Relaxed structures from a DFT study of these cases:
- a 2-atom Mo cluster on Mo(110)
- a single Mo adatom on Mo(110)
- a 3-atom Mo cluster on Mo(110)
- a 4-atom Mo cluster on Mo(110)
- a 5-atom Mo cluster on Mo(110)
- a 6-atom Mo cluster on Mo(110)

They can include metastable forms and reference structures, such as a clean host or a free molecule. Learned potentials proposed many of the starting structures, and made any amorphous part.

A slab (Mo101), relaxed in r2SCAN+rVV10 with the first 48 atoms held:
101
Lattice="10.8887 -7.6995 0 7.2591 10.266 0 0 0 25.2" pbc="T T F"
Mo 7.259 -5.133 2
Mo 9.981 -5.133 2
Mo 3.63 -2.566 2
Mo 6.352 -2.566 2
Mo 9.074 -2.566 2
Mo 11.796 -2.566 2
Mo 0 0 2
Mo 2.722 0 2
Mo 5.444 0 2
Mo 8.166 0 2
Mo 10.889 0 2
Mo 13.611 0 2
Mo 1.815 2.566 2
Mo 4.537 2.566 2
Mo 7.259 2.566 2
Mo 9.981 2.566 2
Mo 12.704 2.566 2
Mo 15.426 2.566 2
Mo 3.63 5.133 2
Mo 6.352 5.133 2
Mo 9.074 5.133 2
Mo 11.796 5.133 2
Mo 5.444 7.7 2
Mo 8.166 7.7 2
Mo 9.074 -6.416 4.223
Mo 5.444 -3.85 4.223
Mo 8.166 -3.85 4.223
Mo 10.889 -3.85 4.223
Mo 1.815 -1.283 4.223
Mo 4.537 -1.283 4.223
Mo 7.259 -1.283 4.223
Mo 9.981 -1.283 4.223
Mo 12.704 -1.283 4.223
Mo 0.907 1.283 4.223
Mo 3.63 1.283 4.223
Mo 6.352 1.283 4.223
Mo 9.074 1.283 4.223
Mo 11.796 1.283 4.223
Mo 14.518 1.283 4.223
Mo 2.722 3.85 4.223
Mo 5.444 3.85 4.223
Mo 8.166 3.85 4.223
Mo 10.889 3.85 4.223
Mo 13.611 3.85 4.223
Mo 4.537 6.416 4.223
Mo 7.259 6.416 4.223
Mo 9.981 6.416 4.223
Mo 6.352 8.983 4.223
Mo 9.968 -5.149 6.445
Mo 6.352 -2.567 6.446
Mo 13.626 0.015 6.444
Mo 1.804 2.55 6.424
Mo 4.519 2.544 6.405
Mo 3.641 5.15 6.418
Mo 6.361 5.147 6.429
Mo 11.793 5.132 6.444
Mo 5.469 7.721 6.449
Mo 3.635 -2.57 6.454
Mo 9.072 -2.568 6.457
Mo 11.793 -2.562 6.454
Mo 2.707 -0.021 6.458
Mo 5.441 -0.011 6.464
Mo 8.169 0.001 6.459
Mo 10.896 0.007 6.468
Mo 7.26 2.56 6.454
Mo 9.975 2.567 6.453
Mo 12.7 2.573 6.453
Mo 15.417 2.572 6.461
Mo 18.131 2.553 6.452
Mo 9.082 5.144 6.454
Mo 14.513 5.133 6.453
Mo 8.186 7.706 6.45
Mo 9.071 -6.379 8.591
Mo 11.805 -6.389 8.614
Mo 8.167 -3.823 8.597
Mo 4.56 -1.287 8.609
Mo 7.26 -1.289 8.607
Mo 9.946 -1.261 8.641
Mo 6.383 1.248 8.639
Mo 9.07 1.285 8.621
Mo 11.783 1.282 8.605
Mo 14.481 1.281 8.585
Mo 17.234 1.304 8.571
Mo 5.461 3.797 8.633
Mo 10.878 3.845 8.592
Mo 2.733 3.858 8.6
Mo 13.598 3.871 8.594
Mo 7.244 6.4 8.646
Mo 9.989 6.389 8.604
Mo 12.705 6.403 8.584
Mo 9.089 8.967 8.572
Mo 10.869 -3.818 8.697
Mo 12.699 -1.282 8.698
Mo 15.444 -1.253 8.666
Mo 3.64 1.243 8.674
Mo 8.187 3.853 8.665
Mo 6.345 5.016 10.533
Mo 11.911 -2.651 10.628
Mo 1.861 2.622 10.64
Mo 4.357 2.674 10.691
Mo 3.719 5.06 10.671

A slab (Mo101), relaxed in r2SCAN+rVV10 with the first 48 atoms held:
101
Lattice="10.8887 -7.6995 0 7.2591 10.266 0 0 0 25.2" pbc="T T F"
Mo 7.259 -5.133 2
Mo 9.981 -5.133 2
Mo 3.63 -2.566 2
Mo 6.352 -2.566 2
Mo 9.074 -2.566 2
Mo 11.796 -2.566 2
Mo 0 0 2
Mo 2.722 0 2
Mo 5.444 0 2
Mo 8.166 0 2
Mo 10.889 0 2
Mo 13.611 0 2
Mo 1.815 2.566 2
Mo 4.537 2.566 2
Mo 7.259 2.566 2
Mo 9.981 2.566 2
Mo 12.704 2.566 2
Mo 15.426 2.566 2
Mo 3.63 5.133 2
Mo 6.352 5.133 2
Mo 9.074 5.133 2
Mo 11.796 5.133 2
Mo 5.444 7.7 2
Mo 8.166 7.7 2
Mo 9.074 -6.416 4.223
Mo 5.444 -3.85 4.223
Mo 8.166 -3.85 4.223
Mo 10.889 -3.85 4.223
Mo 1.815 -1.283 4.223
Mo 4.537 -1.283 4.223
Mo 7.259 -1.283 4.223
Mo 9.981 -1.283 4.223
Mo 12.704 -1.283 4.223
Mo 0.907 1.283 4.223
Mo 3.63 1.283 4.223
Mo 6.352 1.283 4.223
Mo 9.074 1.283 4.223
Mo 11.796 1.283 4.223
Mo 14.518 1.283 4.223
Mo 2.722 3.85 4.223
Mo 5.444 3.85 4.223
Mo 8.166 3.85 4.223
Mo 10.889 3.85 4.223
Mo 13.611 3.85 4.223
Mo 4.537 6.416 4.223
Mo 7.259 6.416 4.223
Mo 9.981 6.416 4.223
Mo 6.352 8.983 4.223
Mo 7.261 -5.13 6.42
Mo 10.002 -5.125 6.431
Mo 6.352 -2.544 6.43
Mo 9.091 -2.542 6.421
Mo 10.872 -0.023 6.422
Mo 13.611 -0.023 6.43
Mo 4.537 2.567 6.444
Mo 9.96 2.559 6.43
Mo 12.701 2.563 6.421
Mo 10.888 -7.69 6.466
Mo 3.639 -2.564 6.466
Mo 11.815 -2.58 6.457
Mo 2.718 -0.006 6.453
Mo 5.437 0.005 6.451
Mo 8.148 0.013 6.457
Mo 16.324 -0.002 6.465
Mo 1.822 2.562 6.451
Mo 7.252 2.571 6.451
Mo 15.417 2.573 6.481
Mo 3.637 5.128 6.451
Mo 6.356 5.139 6.453
Mo 9.074 5.124 6.465
Mo 11.805 5.127 6.481
Mo 8.167 7.699 6.478
Mo 8.213 -3.784 8.485
Mo 9.981 -1.284 8.542
Mo 11.751 1.219 8.486
Mo 10.92 -3.869 8.582
Mo 4.512 -1.293 8.611
Mo 7.23 -1.26 8.582
Mo 12.732 -1.306 8.582
Mo 0.907 1.257 8.611
Mo 3.628 1.281 8.579
Mo 6.34 1.291 8.591
Mo 9.042 1.303 8.581
Mo 2.734 3.841 8.591
Mo 5.447 3.853 8.579
Mo 8.167 3.876 8.612
Mo 4.561 6.425 8.612
Mo 7.267 6.427 8.618
Mo 9.067 8.973 8.619
Mo 9.098 -6.406 8.713
Mo 5.446 -3.824 8.713
Mo 14.515 1.255 8.71
Mo 17.234 1.288 8.693
Mo 10.863 3.838 8.71
Mo 9.988 6.412 8.694
Mo 13.612 3.851 8.817
Mo 7.494 -4.801 10.548
Mo 12.475 2.243 10.548
Mo 15.463 2.536 10.643
Mo 11.756 5.158 10.644
Mo 13.615 3.856 11.793

A slab (Mo101), relaxed in RPBE with the first 48 atoms held:
101
Lattice="10.9981 -7.7769 0 7.3321 10.3691 0 0 0 25.4533" pbc="T T F"
Mo 7.332 -5.185 2.02
Mo 10.081 -5.185 2.02
Mo 3.667 -2.592 2.02
Mo 6.416 -2.592 2.02
Mo 9.165 -2.592 2.02
Mo 11.915 -2.592 2.02
Mo 0 0 2.02
Mo 2.749 0 2.02
Mo 5.499 0 2.02
Mo 8.248 0 2.02
Mo 10.998 0 2.02
Mo 13.748 0 2.02
Mo 1.833 2.592 2.02
Mo 4.583 2.592 2.02
Mo 7.332 2.592 2.02
Mo 10.081 2.592 2.02
Mo 12.832 2.592 2.02
Mo 15.581 2.592 2.02
Mo 3.667 5.185 2.02
Mo 6.416 5.185 2.02
Mo 9.165 5.185 2.02
Mo 11.915 5.185 2.02
Mo 5.499 7.777 2.02
Mo 8.248 7.777 2.02
Mo 9.165 -6.481 4.265
Mo 5.499 -3.889 4.265
Mo 8.248 -3.889 4.265
Mo 10.998 -3.889 4.265
Mo 1.833 -1.296 4.265
Mo 4.583 -1.296 4.265
Mo 7.332 -1.296 4.265
Mo 10.081 -1.296 4.265
Mo 12.832 -1.296 4.265
Mo 0.916 1.296 4.265
Mo 3.667 1.296 4.265
Mo 6.416 1.296 4.265
Mo 9.165 1.296 4.265
Mo 11.915 1.296 4.265
Mo 14.664 1.296 4.265
Mo 2.749 3.889 4.265
Mo 5.499 3.889 4.265
Mo 8.248 3.889 4.265
Mo 10.998 3.889 4.265
Mo 13.748 3.889 4.265
Mo 4.583 6.48 4.265
Mo 7.332 6.48 4.265
Mo 10.081 6.48 4.265
Mo 6.416 9.073 4.265
Mo 7.33 -5.178 6.53
Mo 10.094 -5.169 6.517
Mo 12.842 -5.164 6.511
Mo 3.67 -2.594 6.52
Mo 6.417 -2.586 6.524
Mo 9.159 -2.592 6.517
Mo 11.902 -2.585 6.526
Mo 14.646 -2.61 6.511
Mo 0.014 0.019 6.481
Mo 2.774 0.033 6.506
Mo 5.518 0.012 6.496
Mo 8.255 -0.003 6.514
Mo 10.995 -0.002 6.514
Mo 13.741 -0.017 6.509
Mo 4.591 2.594 6.531
Mo 7.336 2.587 6.524
Mo 10.086 2.59 6.518
Mo 12.83 2.588 6.523
Mo 15.577 2.595 6.526
Mo 6.393 5.168 6.508
Mo 9.142 5.169 6.502
Mo 11.909 5.177 6.537
Mo 5.493 7.761 6.481
Mo 8.253 7.774 6.512
Mo 13.741 -3.875 8.635
Mo 6.426 1.258 8.648
Mo 11.895 -6.49 8.715
Mo 8.22 -3.899 8.692
Mo 10.969 -3.883 8.666
Mo 4.55 -1.315 8.745
Mo 7.336 -1.309 8.673
Mo 10.073 -1.296 8.664
Mo 12.833 -1.267 8.662
Mo 15.585 -1.276 8.706
Mo 3.67 1.313 8.663
Mo 9.162 1.289 8.664
Mo 11.919 1.303 8.671
Mo 5.531 3.911 8.658
Mo 8.259 3.888 8.656
Mo 11.028 3.873 8.704
Mo 13.721 3.913 8.729
Mo 6.424 9.066 8.704
Mo 1.857 -1.258 8.77
Mo 14.645 1.308 8.777
Mo 16.48 3.895 8.782
Mo 10.112 6.442 8.782
Mo 7.357 6.48 8.764
Mo 12.849 6.46 8.771
Mo 10.979 7.736 10.634
Mo 8.241 7.868 10.724
Mo 7.308 10.31 10.749
Mo 16.483 0.077 10.75
Mo 15.743 2.453 10.791

A slab (Mo101), relaxed in PBEsol with the first 48 atoms held:
101
Lattice="10.8412 -7.6659 0 7.2275 10.2212 0 0 0 25.0901" pbc="T T F"
Mo 7.227 -5.111 1.991
Mo 9.938 -5.111 1.991
Mo 3.614 -2.555 1.991
Mo 6.324 -2.555 1.991
Mo 9.034 -2.555 1.991
Mo 11.745 -2.555 1.991
Mo 0 0 1.991
Mo 2.71 0 1.991
Mo 5.42 0 1.991
Mo 8.13 0 1.991
Mo 10.841 0 1.991
Mo 13.552 0 1.991
Mo 1.807 2.555 1.991
Mo 4.517 2.555 1.991
Mo 7.227 2.555 1.991
Mo 9.937 2.555 1.991
Mo 12.649 2.555 1.991
Mo 15.359 2.555 1.991
Mo 3.614 5.111 1.991
Mo 6.324 5.111 1.991
Mo 9.035 5.111 1.991
Mo 11.745 5.111 1.991
Mo 5.42 7.666 1.991
Mo 8.13 7.666 1.991
Mo 9.034 -6.388 4.205
Mo 5.42 -3.833 4.205
Mo 8.13 -3.833 4.205
Mo 10.841 -3.833 4.205
Mo 1.807 -1.277 4.205
Mo 4.517 -1.277 4.205
Mo 7.227 -1.278 4.205
Mo 9.938 -1.278 4.205
Mo 12.649 -1.277 4.205
Mo 0.903 1.277 4.205
Mo 3.614 1.277 4.205
Mo 6.324 1.277 4.205
Mo 9.034 1.277 4.205
Mo 11.745 1.277 4.205
Mo 14.455 1.277 4.205
Mo 2.71 3.833 4.205
Mo 5.42 3.833 4.205
Mo 8.13 3.833 4.205
Mo 10.841 3.833 4.205
Mo 13.552 3.833 4.205
Mo 4.517 6.388 4.205
Mo 7.227 6.388 4.205
Mo 9.938 6.388 4.205
Mo 6.324 8.944 4.205
Mo 10.852 -7.647 6.383
Mo 7.225 -5.105 6.433
Mo 9.946 -5.097 6.421
Mo 12.658 -5.092 6.417
Mo 3.62 -2.559 6.423
Mo 6.324 -2.552 6.428
Mo 9.028 -2.556 6.421
Mo 14.44 -2.57 6.418
Mo 11.733 -2.548 6.43
Mo 2.732 0.03 6.41
Mo 5.436 0.007 6.404
Mo 8.135 -0.004 6.418
Mo 10.839 -0.001 6.418
Mo 13.546 -0.012 6.414
Mo 7.232 2.55 6.428
Mo 4.525 2.557 6.434
Mo 9.942 2.554 6.423
Mo 12.646 2.553 6.427
Mo 15.352 2.559 6.427
Mo 6.306 5.096 6.413
Mo 9.017 5.096 6.407
Mo 11.741 5.103 6.441
Mo 5.416 7.652 6.386
Mo 8.137 7.661 6.41
Mo 10.814 -3.825 8.545
Mo 13.545 -3.819 8.519
Mo 9.931 -1.277 8.543
Mo 12.646 -1.252 8.542
Mo 6.332 1.241 8.529
Mo 3.622 1.298 8.544
Mo 9.029 1.266 8.542
Mo 11.745 1.282 8.549
Mo 5.452 3.85 8.539
Mo 8.142 3.827 8.536
Mo 9.021 -6.375 8.649
Mo 11.731 -6.387 8.585
Mo 8.104 -3.839 8.57
Mo 4.487 -1.293 8.615
Mo 7.231 -1.291 8.551
Mo 15.359 -1.266 8.577
Mo 1.832 -1.234 8.626
Mo 14.434 1.284 8.645
Mo 10.867 3.814 8.583
Mo 13.524 3.854 8.604
Mo 9.961 6.345 8.643
Mo 7.247 6.377 8.63
Mo 12.666 6.37 8.644
Mo 6.336 8.936 8.556
Mo 10.788 7.643 10.476
Mo 16.268 0.075 10.578
Mo 15.529 2.418 10.623
Mo 8.13 7.754 10.564
Mo 7.206 10.163 10.583

A slab (Mo101), relaxed in RPBE with the first 48 atoms held:
101
Lattice="10.9981 -7.7769 0 7.3321 10.3691 0 0 0 25.4533" pbc="T T F"
Mo 7.332 -5.185 2.02
Mo 10.081 -5.185 2.02
Mo 3.667 -2.592 2.02
Mo 6.416 -2.592 2.02
Mo 9.165 -2.592 2.02
Mo 11.915 -2.592 2.02
Mo 0 0 2.02
Mo 2.749 0 2.02
Mo 5.499 0 2.02
Mo 8.248 0 2.02
Mo 10.998 0 2.02
Mo 13.748 0 2.02
Mo 1.833 2.592 2.02
Mo 4.583 2.592 2.02
Mo 7.332 2.592 2.02
Mo 10.081 2.592 2.02
Mo 12.832 2.592 2.02
Mo 15.581 2.592 2.02
Mo 3.667 5.185 2.02
Mo 6.416 5.185 2.02
Mo 9.165 5.185 2.02
Mo 11.915 5.185 2.02
Mo 5.499 7.777 2.02
Mo 8.248 7.777 2.02
Mo 9.165 -6.481 4.265
Mo 5.499 -3.889 4.265
Mo 8.248 -3.889 4.265
Mo 10.998 -3.889 4.265
Mo 1.833 -1.296 4.265
Mo 4.583 -1.296 4.265
Mo 7.332 -1.296 4.265
Mo 10.081 -1.296 4.265
Mo 12.832 -1.296 4.265
Mo 0.916 1.296 4.265
Mo 3.667 1.296 4.265
Mo 6.416 1.296 4.265
Mo 9.165 1.296 4.265
Mo 11.915 1.296 4.265
Mo 14.664 1.296 4.265
Mo 2.749 3.889 4.265
Mo 5.499 3.889 4.265
Mo 8.248 3.889 4.265
Mo 10.998 3.889 4.265
Mo 13.748 3.889 4.265
Mo 4.583 6.48 4.265
Mo 7.332 6.48 4.265
Mo 10.081 6.48 4.265
Mo 6.416 9.073 4.265
Mo 10.994 -7.767 6.532
Mo 7.335 -5.181 6.487
Mo 10.102 -5.176 6.495
Mo 3.676 -2.593 6.532
Mo 6.417 -2.57 6.495
Mo 9.183 -2.567 6.481
Mo 11.935 -2.606 6.519
Mo 2.744 -0.008 6.519
Mo 5.491 0.004 6.517
Mo 8.229 0.014 6.52
Mo 10.98 -0.026 6.481
Mo 13.746 -0.022 6.495
Mo 16.487 0 6.532
Mo 1.84 2.586 6.516
Mo 4.582 2.592 6.51
Mo 7.325 2.599 6.516
Mo 10.061 2.583 6.495
Mo 12.828 2.589 6.487
Mo 3.674 5.18 6.517
Mo 6.421 5.192 6.519
Mo 9.169 5.175 6.532
Mo 8.248 7.777 6.547
Mo 15.57 2.6 6.552
Mo 11.925 5.177 6.552
Mo 8.296 -3.821 8.568
Mo 10.082 -1.296 8.612
Mo 11.867 1.228 8.567
Mo 11.029 -3.908 8.658
Mo 4.561 -1.305 8.69
Mo 7.303 -1.274 8.658
Mo 12.86 -1.319 8.658
Mo 0.915 1.273 8.69
Mo 3.664 1.293 8.659
Mo 6.404 1.305 8.669
Mo 9.134 1.316 8.658
Mo 2.762 3.88 8.669
Mo 5.502 3.892 8.659
Mo 8.25 3.912 8.69
Mo 4.604 6.49 8.69
Mo 7.34 6.492 8.696
Mo 9.157 9.061 8.696
Mo 9.186 -6.465 8.802
Mo 5.507 -3.863 8.802
Mo 14.656 1.271 8.803
Mo 17.405 1.302 8.777
Mo 10.977 3.873 8.803
Mo 10.091 6.475 8.777
Mo 13.747 3.888 8.917
Mo 7.567 -4.852 10.661
Mo 12.597 2.261 10.66
Mo 15.614 2.57 10.75
Mo 11.883 5.208 10.75
Mo 13.748 3.889 11.929

A slab (Mo101), relaxed in PBEsol with the first 48 atoms held:
101
Lattice="10.8412 -7.6659 0 7.2275 10.2212 0 0 0 25.0901" pbc="T T F"
Mo 7.227 -5.111 1.991
Mo 9.938 -5.111 1.991
Mo 3.614 -2.555 1.991
Mo 6.324 -2.555 1.991
Mo 9.034 -2.555 1.991
Mo 11.745 -2.555 1.991
Mo 0 0 1.991
Mo 2.71 0 1.991
Mo 5.42 0 1.991
Mo 8.13 0 1.991
Mo 10.841 0 1.991
Mo 13.552 0 1.991
Mo 1.807 2.555 1.991
Mo 4.517 2.555 1.991
Mo 7.227 2.555 1.991
Mo 9.937 2.555 1.991
Mo 12.649 2.555 1.991
Mo 15.359 2.555 1.991
Mo 3.614 5.111 1.991
Mo 6.324 5.111 1.991
Mo 9.035 5.111 1.991
Mo 11.745 5.111 1.991
Mo 5.42 7.666 1.991
Mo 8.13 7.666 1.991
Mo 9.034 -6.388 4.205
Mo 5.42 -3.833 4.205
Mo 8.13 -3.833 4.205
Mo 10.841 -3.833 4.205
Mo 1.807 -1.277 4.205
Mo 4.517 -1.277 4.205
Mo 7.227 -1.278 4.205
Mo 9.938 -1.278 4.205
Mo 12.649 -1.277 4.205
Mo 0.903 1.277 4.205
Mo 3.614 1.277 4.205
Mo 6.324 1.277 4.205
Mo 9.034 1.277 4.205
Mo 11.745 1.277 4.205
Mo 14.455 1.277 4.205
Mo 2.71 3.833 4.205
Mo 5.42 3.833 4.205
Mo 8.13 3.833 4.205
Mo 10.841 3.833 4.205
Mo 13.552 3.833 4.205
Mo 4.517 6.388 4.205
Mo 7.227 6.388 4.205
Mo 9.938 6.388 4.205
Mo 6.324 8.944 4.205
Mo 10.836 -7.66 6.435
Mo 7.228 -5.109 6.39
Mo 9.956 -5.106 6.401
Mo 3.621 -2.558 6.435
Mo 11.765 -2.57 6.423
Mo 6.322 -2.537 6.401
Mo 9.052 -2.531 6.384
Mo 2.704 -0.01 6.423
Mo 5.411 0.003 6.421
Mo 8.111 0.014 6.423
Mo 10.823 -0.025 6.383
Mo 13.553 -0.018 6.401
Mo 16.254 0.003 6.436
Mo 1.813 2.547 6.421
Mo 4.517 2.555 6.414
Mo 7.222 2.564 6.421
Mo 9.921 2.55 6.401
Mo 12.648 2.555 6.39
Mo 3.624 5.108 6.421
Mo 6.331 5.12 6.423
Mo 9.04 5.104 6.436
Mo 8.131 7.666 6.447
Mo 15.349 2.562 6.454
Mo 11.754 5.104 6.454
Mo 8.186 -3.756 8.442
Mo 11.689 1.2 8.441
Mo 10.876 -3.851 8.539
Mo 7.199 -1.252 8.539
Mo 9.938 -1.277 8.492
Mo 12.677 -1.303 8.54
Mo 3.614 1.278 8.538
Mo 6.313 1.286 8.549
Mo 9.001 1.296 8.54
Mo 2.722 3.825 8.549
Mo 5.42 3.832 8.538
Mo 4.5 -1.279 8.568
Mo 0.908 1.261 8.568
Mo 17.161 1.28 8.647
Mo 8.127 3.85 8.567
Mo 4.535 6.39 8.567
Mo 7.233 6.395 8.571
Mo 9.942 6.385 8.647
Mo 9.029 8.936 8.57
Mo 9.057 -6.365 8.666
Mo 5.435 -3.804 8.666
Mo 14.442 1.252 8.671
Mo 10.821 3.811 8.67
Mo 13.55 3.832 8.766
Mo 7.461 -4.779 10.49
Mo 12.407 2.214 10.492
Mo 15.385 2.541 10.59
Mo 11.722 5.129 10.589
Mo 13.547 3.825 11.734

A slab (Mo102), relaxed in r2SCAN+rVV10 with the first 48 atoms held:
102
Lattice="10.8887 -7.6995 0 7.2591 10.266 0 0 0 25.2" pbc="T T F"
Mo 7.259 -5.133 2
Mo 9.981 -5.133 2
Mo 3.63 -2.566 2
Mo 6.352 -2.566 2
Mo 9.074 -2.566 2
Mo 11.796 -2.566 2
Mo 0 0 2
Mo 2.722 0 2
Mo 5.444 0 2
Mo 8.166 0 2
Mo 10.889 0 2
Mo 13.611 0 2
Mo 1.815 2.566 2
Mo 4.537 2.566 2
Mo 7.259 2.566 2
Mo 9.981 2.566 2
Mo 12.704 2.566 2
Mo 15.426 2.566 2
Mo 3.63 5.133 2
Mo 6.352 5.133 2
Mo 9.074 5.133 2
Mo 11.796 5.133 2
Mo 5.444 7.7 2
Mo 8.166 7.7 2
Mo 9.074 -6.416 4.223
Mo 5.444 -3.85 4.223
Mo 8.166 -3.85 4.223
Mo 10.889 -3.85 4.223
Mo 1.815 -1.283 4.223
Mo 4.537 -1.283 4.223
Mo 7.259 -1.283 4.223
Mo 9.981 -1.283 4.223
Mo 12.704 -1.283 4.223
Mo 0.907 1.283 4.223
Mo 3.63 1.283 4.223
Mo 6.352 1.283 4.223
Mo 9.074 1.283 4.223
Mo 11.796 1.283 4.223
Mo 14.518 1.283 4.223
Mo 2.722 3.85 4.223
Mo 5.444 3.85 4.223
Mo 8.166 3.85 4.223
Mo 10.889 3.85 4.223
Mo 13.611 3.85 4.223
Mo 4.537 6.416 4.223
Mo 7.259 6.416 4.223
Mo 9.981 6.416 4.223
Mo 6.352 8.983 4.223
Mo 10.899 -7.679 6.419
Mo 9.995 -5.117 6.449
Mo 9.072 -2.564 6.449
Mo 2.733 0.02 6.42
Mo 5.459 0.017 6.441
Mo 8.172 0 6.448
Mo 10.883 0 6.448
Mo 13.596 -0.017 6.44
Mo 9.983 2.564 6.449
Mo 9.06 5.117 6.449
Mo 5.434 7.68 6.42
Mo 8.157 7.679 6.419
Mo 7.265 -5.129 6.469
Mo 3.635 -2.568 6.457
Mo 6.357 -2.566 6.454
Mo 11.786 -2.563 6.462
Mo 14.499 -2.58 6.452
Mo 1.836 2.585 6.455
Mo 4.556 2.58 6.451
Mo 7.269 2.563 6.462
Mo 12.698 2.566 6.454
Mo 15.42 2.568 6.457
Mo 6.331 5.115 6.455
Mo 11.79 5.129 6.469
Mo 8.154 -3.859 8.614
Mo 10.854 -3.847 8.596
Mo 13.6 -3.838 8.57
Mo 1.808 -1.276 8.613
Mo 7.261 -1.309 8.592
Mo 9.98 -1.27 8.59
Mo 12.694 -1.25 8.587
Mo 15.419 -1.264 8.623
Mo 3.636 1.264 8.623
Mo 6.361 1.25 8.587
Mo 9.075 1.27 8.59
Mo 11.794 1.309 8.592
Mo 5.455 3.838 8.57
Mo 8.2 3.846 8.596
Mo 10.901 3.859 8.613
Mo 6.359 8.976 8.615
Mo 11.795 -6.375 8.665
Mo 5.481 -3.875 8.653
Mo 4.573 -1.304 8.691
Mo 14.481 1.304 8.691
Mo 16.321 3.837 8.709
Mo 13.574 3.875 8.653
Mo 7.26 6.375 8.665
Mo 9.993 6.428 8.709
Mo 3.554 -2.447 10.632
Mo 2.71 -0.057 10.618
Mo 16.339 0.059 10.617
Mo 15.501 2.446 10.631
Mo 8.1 7.798 10.672
Mo 7.332 10.168 10.675

A slab (Mo102), relaxed in r2SCAN+rVV10 with the first 48 atoms held:
102
Lattice="10.8887 -7.6995 0 7.2591 10.266 0 0 0 25.2" pbc="T T F"
Mo 7.259 -5.133 2
Mo 9.981 -5.133 2
Mo 3.63 -2.566 2
Mo 6.352 -2.566 2
Mo 9.074 -2.566 2
Mo 11.796 -2.566 2
Mo 0 0 2
Mo 2.722 0 2
Mo 5.444 0 2
Mo 8.166 0 2
Mo 10.889 0 2
Mo 13.611 0 2
Mo 1.815 2.566 2
Mo 4.537 2.566 2
Mo 7.259 2.566 2
Mo 9.981 2.566 2
Mo 12.704 2.566 2
Mo 15.426 2.566 2
Mo 3.63 5.133 2
Mo 6.352 5.133 2
Mo 9.074 5.133 2
Mo 11.796 5.133 2
Mo 5.444 7.7 2
Mo 8.166 7.7 2
Mo 9.074 -6.416 4.223
Mo 5.444 -3.85 4.223
Mo 8.166 -3.85 4.223
Mo 10.889 -3.85 4.223
Mo 1.815 -1.283 4.223
Mo 4.537 -1.283 4.223
Mo 7.259 -1.283 4.223
Mo 9.981 -1.283 4.223
Mo 12.704 -1.283 4.223
Mo 0.907 1.283 4.223
Mo 3.63 1.283 4.223
Mo 6.352 1.283 4.223
Mo 9.074 1.283 4.223
Mo 11.796 1.283 4.223
Mo 14.518 1.283 4.223
Mo 2.722 3.85 4.223
Mo 5.444 3.85 4.223
Mo 8.166 3.85 4.223
Mo 10.889 3.85 4.223
Mo 13.611 3.85 4.223
Mo 4.537 6.416 4.223
Mo 7.259 6.416 4.223
Mo 9.981 6.416 4.223
Mo 6.352 8.983 4.223
Mo 9.97 -5.154 6.436
Mo 12.68 -5.15 6.441
Mo 6.333 -2.575 6.435
Mo 9.06 -2.584 6.426
Mo 8.16 0.006 6.445
Mo 10.901 0.016 6.426
Mo 13.636 0.016 6.441
Mo 9.984 2.591 6.44
Mo 5.46 7.709 6.434
Mo 11.805 -2.573 6.454
Mo 14.518 -2.561 6.452
Mo 2.724 -0.001 6.458
Mo 5.438 -0.008 6.455
Mo 4.538 2.557 6.457
Mo 7.264 2.574 6.458
Mo 12.709 2.575 6.456
Mo 15.429 2.566 6.468
Mo 6.355 5.138 6.457
Mo 9.071 5.135 6.454
Mo 11.788 5.14 6.465
Mo 14.508 5.127 6.455
Mo 8.17 7.699 6.45
Mo 10.882 7.698 6.452
Mo 7.262 10.26 6.457
Mo 9.101 -6.412 8.59
Mo 8.137 -3.883 8.569
Mo 5.435 -3.823 8.59
Mo 4.53 -1.274 8.598
Mo 9.989 -1.292 8.597
Mo 0.916 1.296 8.596
Mo 3.663 1.276 8.621
Mo 11.817 1.332 8.571
Mo 14.528 1.288 8.597
Mo 8.142 3.842 8.616
Mo 10.864 3.856 8.599
Mo 13.611 3.855 8.577
Mo 7.255 6.404 8.587
Mo 9.977 6.413 8.591
Mo 6.359 8.947 8.578
Mo 9.067 8.982 8.584
Mo 10.894 -3.871 8.684
Mo 7.233 -1.268 8.691
Mo 15.389 -1.301 8.653
Mo 12.712 -1.247 8.735
Mo 6.345 1.292 8.658
Mo 9.053 1.286 8.699
Mo 2.767 3.798 8.668
Mo 5.48 3.825 8.661
Mo 3.599 5.049 10.56
Mo 11.98 -2.663 10.708
Mo 9.123 -2.444 10.696
Mo 10.832 -0.09 10.66
Mo 8.184 -0.046 10.657
Mo 10.371 -1.55 12.425
